Relaxed surfaces of BaO5C2N4H6 (Pnma)

Miller indices refer to the conventional cell with roughly a = 8.8 Å, b = 7.2 Å, c = 12.4 Å. A slab's termination, or an adsorbate's site, needn't be the most stable one. Unless it was free, the lattice is the bulk crystal's, which may come from another functional.

A (101) slab (8 Ba, 16 C, 48 H, 32 N and 40 O atoms), relaxed in r2SCAN+rVV10 with the first 72 atoms held:
144
Lattice="7.1132 0 0 0 15.1456 0 0 0 31.2007" pbc="T T F"
Ba 5.335 2.452 12.316
H 5.335 10.748 12.259
O 5.335 14.697 12.359
C 5.335 7.06 12.486
O 1.778 13.684 12.522
C 1.778 1.919 12.731
O 4.207 6.743 12.941
O 6.463 6.743 12.941
H 4.596 14.288 12.862
H 6.073 14.288 12.862
H 1.778 14.352 13.221
O 1.778 5.055 13.304
N 0.678 1.524 13.378
N 2.878 1.524 13.378
H 1.778 4.122 13.539
H 4.596 5.205 13.981
H 6.073 5.205 13.981
O 4.207 12.844 14.03
O 6.463 12.844 14.03
H 1.778 5.529 14.146
O 5.335 4.604 14.225
Ba 1.778 11.43 14.214
C 5.335 12.316 14.201
O 1.778 8.459 14.264
N 1.116 0.856 14.445
N 2.44 0.856 14.445
C 5.335 10.878 14.603
H 1.007 8.133 14.759
H 2.549 8.133 14.759
N 4.235 10.143 14.792
N 6.435 10.143 14.792
O 5.335 1.537 15.143
N 4.673 8.928 15.119
N 5.997 8.928 15.119
H 4.564 0.968 15.31
H 6.106 0.968 15.31
H 1.007 14.178 15.89
H 2.549 14.178 15.89
N 1.116 6.218 16.082
N 2.44 6.218 16.082
O 1.778 13.608 16.058
N 0.678 5.002 16.408
N 2.878 5.002 16.408
H 4.564 7.013 16.441
H 6.106 7.013 16.441
C 1.778 4.268 16.598
N 4.673 14.289 16.756
N 5.997 14.289 16.756
O 5.335 6.686 16.937
C 1.778 2.829 17
Ba 5.335 3.716 16.986
O 1.778 10.541 16.976
H 5.335 9.617 17.054
O 0.65 2.301 17.171
O 2.906 2.301 17.171
H 1.04 9.941 17.22
H 2.517 9.941 17.22
H 5.335 11.023 17.661
N 4.235 13.622 17.823
N 6.435 13.622 17.823
O 5.335 10.091 17.897
H 5.335 0.794 17.98
H 1.04 0.857 18.338
H 2.517 0.857 18.338
O 0.65 8.403 18.26
O 2.906 8.403 18.26
C 5.335 13.226 18.47
O 5.335 1.461 18.679
C 1.778 8.085 18.715
O 1.778 0.449 18.841
H 1.778 4.398 18.941
Ba 1.778 12.694 18.885
O 5.335 11.366 8.144
H 4.578 10.774 8.262
H 6.092 10.774 8.262
N 1.119 0.855 8.743
N 2.437 0.855 8.743
H 4.539 1.544 9.132
H 6.13 1.544 9.132
N 0.678 14.781 9.072
N 2.878 14.781 9.072
C 1.778 14.048 9.263
H 5.335 4.328 9.514
N 4.674 8.876 9.476
N 5.996 8.876 9.476
O 5.335 1.36 9.66
C 1.778 12.618 9.676
Ba 5.335 13.498 9.82
O 1.778 5.292 9.928
O 0.652 12.082 9.857
O 2.905 12.082 9.857
H 1.041 4.671 10.083
H 2.516 4.671 10.083
H 5.335 5.654 10.273
O 5.335 4.699 10.402
N 4.233 8.23 10.556
N 6.437 8.23 10.556
H 5.335 10.559 10.734
O 0.647 3.027 11.021
O 2.909 3.027 11.021
H 1.041 10.665 11.064
H 2.516 10.665 11.064
C 5.335 7.847 11.213
O 5.335 11.232 11.429
C 1.778 2.715 11.469
O 1.778 10.261 11.573
Ba 1.778 7.351 11.695
H 1.778 14.174 11.693
H 5.335 0.972 19.508
Ba 5.335 7.795 19.505
O 5.335 4.884 19.627
C 5.335 12.431 19.732
O 1.778 3.914 19.772
C 1.778 7.298 19.988
H 4.598 4.481 20.137
H 6.072 4.481 20.137
O 4.204 12.118 20.18
O 6.466 12.118 20.18
H 1.778 4.587 20.467
N 0.676 6.915 20.644
N 2.88 6.915 20.644
O 1.778 10.447 20.799
H 1.778 9.492 20.928
H 4.597 10.475 21.117
H 6.073 10.475 21.117
O 4.208 3.064 21.343
O 6.461 3.064 21.343
O 5.335 9.854 21.272
Ba 1.778 1.648 21.38
C 5.335 2.528 21.525
O 1.778 13.786 21.54
N 1.117 6.27 21.725
N 2.44 6.27 21.725
H 1.778 10.818 21.687
C 5.335 1.098 21.938
N 4.235 0.364 22.129
N 6.435 0.364 22.129
H 0.983 13.602 22.069
H 2.574 13.602 22.069
N 4.676 14.29 22.457
N 5.994 14.29 22.457
H 1.021 4.371 22.939
H 2.535 4.371 22.939
O 1.778 3.78 23.056

A (101) slab (8 Ba, 16 C, 48 H, 32 N and 40 O atoms), relaxed in r2SCAN+rVV10 with the first 52 atoms held:
144
Lattice="7.1132 0 0 0 15.1456 0 0 0 29.7057" pbc="T T F"
H 1.778 14.352 12.473
N 0.678 1.524 12.63
N 2.878 1.524 12.63
O 1.778 5.055 12.556
H 1.778 4.122 12.792
H 4.596 5.205 13.234
H 6.073 5.205 13.234
O 4.207 12.844 13.282
O 6.463 12.844 13.282
H 1.778 5.529 13.399
O 5.335 4.604 13.477
O 1.778 8.459 13.516
Ba 1.778 11.43 13.467
C 5.335 12.316 13.453
N 1.116 0.856 13.697
N 2.44 0.856 13.697
C 5.335 10.878 13.855
H 1.007 8.133 14.012
H 2.549 8.133 14.012
N 4.235 10.143 14.045
N 6.435 10.143 14.045
O 5.335 1.537 14.395
N 4.673 8.928 14.371
N 5.997 8.928 14.371
H 4.564 0.968 14.563
H 6.106 0.968 14.563
H 1.007 14.178 15.143
H 2.549 14.178 15.143
N 1.116 6.218 15.334
N 2.44 6.218 15.334
O 1.778 13.608 15.31
N 0.678 5.002 15.661
N 2.878 5.002 15.661
H 4.564 7.013 15.694
H 6.106 7.013 15.694
C 1.778 4.268 15.85
N 4.673 14.289 16.008
N 5.997 14.289 16.008
Ba 5.335 3.716 16.239
O 5.335 6.686 16.19
O 1.778 10.541 16.228
C 1.778 2.829 16.252
H 5.335 9.617 16.307
O 0.65 2.301 16.424
O 2.906 2.301 16.424
H 1.04 9.941 16.472
H 2.517 9.941 16.472
H 5.335 11.023 16.914
O 5.335 10.091 17.149
N 4.235 13.622 17.075
N 6.435 13.622 17.075
H 5.335 0.794 17.232
N 1.12 0.784 8.014
N 2.437 0.784 8.014
H 0.997 9.123 8.068
H 2.559 9.123 8.068
O 1.778 8.609 8.311
N 0.677 14.706 8.333
N 2.879 14.706 8.333
H 4.541 1.465 8.426
H 6.129 1.465 8.426
C 1.778 13.973 8.517
H 5.335 4.449 8.63
N 4.673 8.953 8.745
N 5.997 8.953 8.745
O 5.335 1.232 8.937
C 1.778 12.546 8.925
O 1.778 5.232 9.128
O 0.649 12.013 9.103
O 2.908 12.013 9.103
Ba 5.335 13.462 9.228
H 1.04 4.616 9.292
H 2.516 4.616 9.292
O 5.335 4.698 9.559
H 5.335 5.662 9.553
N 4.236 8.276 9.809
N 6.434 8.276 9.809
H 5.335 10.502 10.04
O 0.648 2.98 10.247
O 2.909 2.98 10.247
H 1.04 10.639 10.38
H 2.516 10.639 10.38
C 5.335 7.872 10.45
C 1.778 2.683 10.707
O 5.335 11.183 10.729
Ba 1.778 7.361 10.836
O 1.778 10.295 10.926
H 1.778 14.232 10.942
Ba 5.335 2.524 11.525
H 5.335 10.702 11.562
C 5.335 7.035 11.689
O 1.778 13.708 11.75
O 5.335 14.727 11.682
C 1.778 1.914 11.983
O 4.208 6.701 12.137
O 6.462 6.701 12.137
H 4.596 14.334 12.201
H 6.074 14.334 12.201
H 1.039 0.812 17.505
H 2.517 0.812 17.505
O 0.652 8.444 17.568
O 2.905 8.444 17.568
C 5.335 13.232 17.722
O 1.778 0.419 18.024
O 5.335 1.438 17.956
C 1.778 8.111 18.017
H 1.778 4.443 18.143
Ba 1.778 12.621 18.181
H 5.335 0.914 18.764
O 5.335 4.851 18.779
Ba 5.335 7.785 18.87
O 1.778 3.963 18.977
C 5.335 12.463 18.999
H 4.597 4.507 19.326
H 6.073 4.507 19.326
C 1.778 7.274 19.255
O 4.204 12.165 19.459
O 6.465 12.165 19.459
H 1.778 4.644 19.665
N 0.679 6.869 19.897
N 2.877 6.869 19.897
O 1.778 10.447 20.147
H 1.778 9.484 20.153
H 4.597 10.529 20.414
H 6.073 10.529 20.414
Ba 1.778 1.683 20.478
O 4.205 3.133 20.603
O 6.464 3.133 20.603
O 5.335 9.914 20.577
C 5.335 2.599 20.781
O 1.778 13.914 20.768
N 1.116 6.192 20.961
N 2.441 6.192 20.961
H 1.778 10.697 21.076
C 5.335 1.173 21.189
H 0.984 13.681 21.28
H 2.572 13.681 21.28
N 4.234 0.44 21.372
N 6.436 0.44 21.372
O 5.335 6.536 21.395
H 4.554 6.023 21.638
H 6.116 6.023 21.638
N 4.677 14.362 21.691
N 5.993 14.362 21.691

A (100) slab (8 Ba, 16 C, 48 H, 32 N and 40 O atoms), relaxed in r2SCAN+rVV10 with the first 72 atoms held:
144
Lattice="7.1132 0 0 0 12.1732 0 0 0 33.1369" pbc="T T F"
H 4.564 0.95 12.406
H 6.106 0.95 12.406
N 4.673 10.798 12.482
N 5.997 10.798 12.482
O 5.335 1.508 12.61
H 1.778 4.54 12.859
N 4.235 9.626 12.943
N 6.435 9.626 12.943
O 1.778 5.429 13.225
Ba 1.778 8.248 13.244
C 5.335 8.923 13.227
O 5.335 4.519 13.697
C 5.335 7.528 13.76
H 4.596 5.147 13.858
H 6.073 5.147 13.858
O 4.207 7.002 13.937
O 6.463 7.002 13.937
H 1.778 5.309 14.184
H 5.335 11.396 14.448
O 0.65 0.915 14.695
O 2.906 0.915 14.695
H 1.04 11.233 14.773
H 2.517 11.233 14.773
C 1.778 1.441 14.871
O 1.778 10.606 14.935
Ba 5.335 2.162 15.388
C 1.778 2.837 15.404
O 5.335 11.516 15.407
N 0.678 3.54 15.689
N 2.878 3.54 15.689
H 5.335 10.626 15.772
O 1.778 7.595 16.022
N 1.116 4.711 16.149
N 2.44 4.711 16.149
H 1.007 7.037 16.226
H 2.549 7.037 16.226
H 4.564 5.136 16.911
H 6.106 5.136 16.911
N 4.673 7.462 16.988
N 5.997 7.462 16.988
O 5.335 4.579 17.115
H 1.778 1.547 17.365
N 4.235 8.634 17.448
N 6.435 8.634 17.448
O 1.778 0.657 17.73
C 5.335 9.336 17.733
Ba 1.778 10.012 17.749
O 5.335 1.568 18.202
C 5.335 10.732 18.266
H 4.596 0.94 18.364
H 6.073 0.94 18.364
O 4.207 11.258 18.442
O 6.463 11.258 18.442
H 1.778 0.778 18.689
H 5.335 6.864 18.953
O 0.65 5.171 19.2
O 2.906 5.171 19.2
H 1.04 7.027 19.279
H 2.517 7.027 19.279
C 1.778 4.645 19.377
O 1.778 7.654 19.44
C 1.778 3.25 19.91
Ba 5.335 3.925 19.893
O 5.335 6.744 19.912
N 0.678 2.547 20.194
N 2.878 2.547 20.194
H 5.335 7.634 20.278
O 1.778 10.665 20.527
N 1.116 1.376 20.655
N 2.44 1.376 20.655
H 1.007 11.223 20.731
H 2.549 11.223 20.731
H 1.778 1.389 7.526
N 4.674 7.708 7.76
N 5.996 7.708 7.76
H 4.581 5.52 8.024
H 6.089 5.52 8.024
O 1.778 0.796 8.282
O 5.335 4.983 8.305
N 4.23 8.865 8.258
N 6.439 8.865 8.258
C 5.335 9.557 8.557
Ba 1.778 10.233 9.046
H 1.778 1.375 9.052
C 5.335 10.915 9.161
O 5.335 1.787 9.326
H 4.595 1.158 9.394
H 6.075 1.158 9.394
O 4.207 11.429 9.383
O 6.463 11.429 9.383
H 5.335 6.923 9.811
O 0.653 5.236 10.132
O 2.904 5.236 10.132
H 1.039 7.094 10.229
H 2.518 7.094 10.229
C 1.778 4.704 10.312
O 1.778 7.722 10.394
C 1.778 3.303 10.838
O 5.335 6.928 10.779
Ba 5.335 4.004 10.867
H 5.335 7.857 11.025
N 0.677 2.594 11.111
N 2.879 2.594 11.111
N 1.117 1.416 11.551
N 2.439 1.416 11.551
O 1.778 10.764 11.724
H 1.008 11.334 11.903
H 2.549 11.334 11.903
H 4.564 0.839 21.234
H 6.105 0.839 21.234
O 5.335 1.409 21.413
N 4.674 10.758 21.586
N 5.996 10.758 21.586
N 4.234 9.579 22.026
N 6.436 9.579 22.026
H 1.778 4.316 22.111
Ba 1.778 8.17 22.27
C 5.335 8.87 22.299
O 1.778 5.246 22.358
O 5.335 4.451 22.743
C 5.335 7.469 22.825
H 4.595 5.079 22.908
H 6.074 5.079 22.908
O 4.209 6.937 23.004
O 6.46 6.937 23.004
H 1.778 5.25 23.326
H 1.039 11.015 23.743
H 2.518 11.015 23.743
O 0.651 0.744 23.753
O 2.906 0.744 23.753
O 1.778 10.386 23.811
C 1.778 1.258 23.976
Ba 5.335 1.94 24.091
H 5.335 10.799 24.085
C 1.778 2.616 24.58
O 1.778 7.19 24.832
N 0.674 3.308 24.879
N 2.883 3.308 24.879
O 5.335 11.377 24.855
H 1.024 6.653 25.112
H 2.533 6.653 25.112
N 1.118 4.465 25.377
N 2.439 4.465 25.377
H 5.335 10.784 25.611

A (011) slab (8 Ba, 16 C, 48 H, 32 N and 40 O atoms), relaxed in r2SCAN+rVV10 with the first 60 atoms held:
144
Lattice="9.0112 0 0 0 14.0991 0 0 0 27.3026" pbc="T T F"
H 5.302 1.356 11.335
N 0.88 6.13 11.28
H 8.215 8.405 11.335
N 3.626 13.179 11.28
C 2.808 1.447 11.389
C 1.697 8.497 11.389
H 6.626 2.02 11.724
H 6.89 9.07 11.724
O 5.668 2.124 11.784
N 5.386 6.987 11.781
O 7.849 9.174 11.784
N 8.131 14.037 11.781
H 8.668 3.901 11.93
H 4.848 10.951 11.93
N 8.592 1.17 11.993
H 2.711 3.876 11.952
N 4.925 8.219 11.993
H 1.795 10.925 11.952
O 2.632 1.332 12.628
O 1.874 8.382 12.628
O 2.872 4.045 12.907
O 8.464 3.993 12.877
O 5.052 11.043 12.877
O 1.634 11.094 12.907
H 2.711 3.131 13.228
Ba 5.687 4.558 13.207
H 1.795 10.18 13.228
Ba 7.83 11.607 13.207
H 8.668 3.123 13.261
H 4.848 10.173 13.261
H 0.343 0.466 14.042
H 4.163 7.515 14.042
H 6.301 0.458 14.075
Ba 1.181 6.08 14.096
H 7.216 7.508 14.075
Ba 3.325 13.13 14.096
O 3.959 6.645 14.426
O 7.378 6.593 14.396
O 6.139 13.643 14.396
O 0.547 13.694 14.426
O 6.379 2.256 14.675
O 7.137 9.306 14.675
N 0.419 2.419 15.309
N 4.086 9.468 15.309
H 4.163 6.737 15.373
H 7.216 6.762 15.35
H 0.343 13.787 15.373
H 6.301 13.812 15.35
O 3.344 1.465 15.518
N 0.88 3.651 15.522
O 1.162 8.514 15.518
N 3.626 10.701 15.522
H 2.385 1.569 15.579
H 2.121 8.618 15.579
C 6.203 2.142 15.914
C 7.314 9.191 15.914
H 3.709 2.233 15.967
N 5.386 4.508 16.023
H 0.796 9.282 15.967
N 8.131 11.558 16.023
H 3.561 2.152 6.819
H 0.944 9.202 6.819
O 2.831 1.696 7.244
O 1.675 8.745 7.244
H 2.757 5.762 7.87
H 1.748 12.812 7.87
H 3.228 1.137 7.964
O 7.367 3.252 8.026
O 3.085 4.869 8.02
H 1.277 8.187 7.964
O 6.15 10.301 8.026
O 1.42 11.919 8.02
H 6.772 4.023 8.217
H 4.048 4.994 8.19
H 6.745 11.073 8.217
H 0.457 12.044 8.19
H 6.991 2.535 8.549
H 6.526 9.584 8.549
O 5.702 5.334 8.612
O 7.815 12.383 8.612
Ba 1.002 3.117 8.671
Ba 3.504 10.167 8.671
N 0.558 5.928 9.156
N 3.947 12.977 9.156
N 3.518 0.121 9.345
N 0.988 7.17 9.345
N 8.541 0.878 9.833
C 5.893 5.533 9.842
N 4.976 7.928 9.833
C 7.624 12.582 9.842
N 0.497 5.31 10.319
N 4.008 12.359 10.319
C 5.401 6.82 10.451
C 8.116 13.869 10.451
O 6.462 4.757 10.64
O 7.054 11.806 10.64
C 3.315 0.23 10.665
O 2.635 2.481 10.688
C 1.191 7.28 10.665
O 1.87 9.53 10.688
N 8.813 1.737 10.823
N 4.704 8.787 10.823
N 0.198 1.851 16.48
N 4.308 8.901 16.48
O 6.376 1.108 16.615
C 5.696 3.358 16.637
O 7.141 8.158 16.615
C 7.82 10.408 16.637
O 1.957 5.882 16.662
O 2.549 12.931 16.662
C 0.895 3.819 16.852
C 3.61 10.868 16.852
N 5.003 5.329 16.983
N 8.514 12.378 16.983
N 0.47 2.71 17.47
C 1.387 5.105 17.46
N 4.035 9.76 17.47
C 3.119 12.155 17.46
N 5.493 3.468 17.958
N 8.024 10.518 17.958
N 5.064 4.71 18.147
N 8.453 11.76 18.147
Ba 8.009 0.472 18.632
Ba 5.508 7.521 18.632
O 1.196 5.304 18.69
O 3.309 12.354 18.69
H 2.02 1.054 18.753
H 2.486 8.103 18.753
H 8.554 5.644 19.113
H 2.267 6.615 19.086
H 4.963 12.694 19.113
H 2.239 13.665 19.086
O 1.645 0.337 19.277
H 5.783 2.452 19.339
O 7.591 5.769 19.283
O 2.861 7.387 19.277
H 7.734 9.501 19.339
O 5.926 12.818 19.283
H 7.263 4.876 19.432
H 6.254 11.926 19.432
O 6.181 1.893 20.058
O 7.336 8.943 20.058
H 5.45 1.437 20.484
H 8.067 8.486 20.484
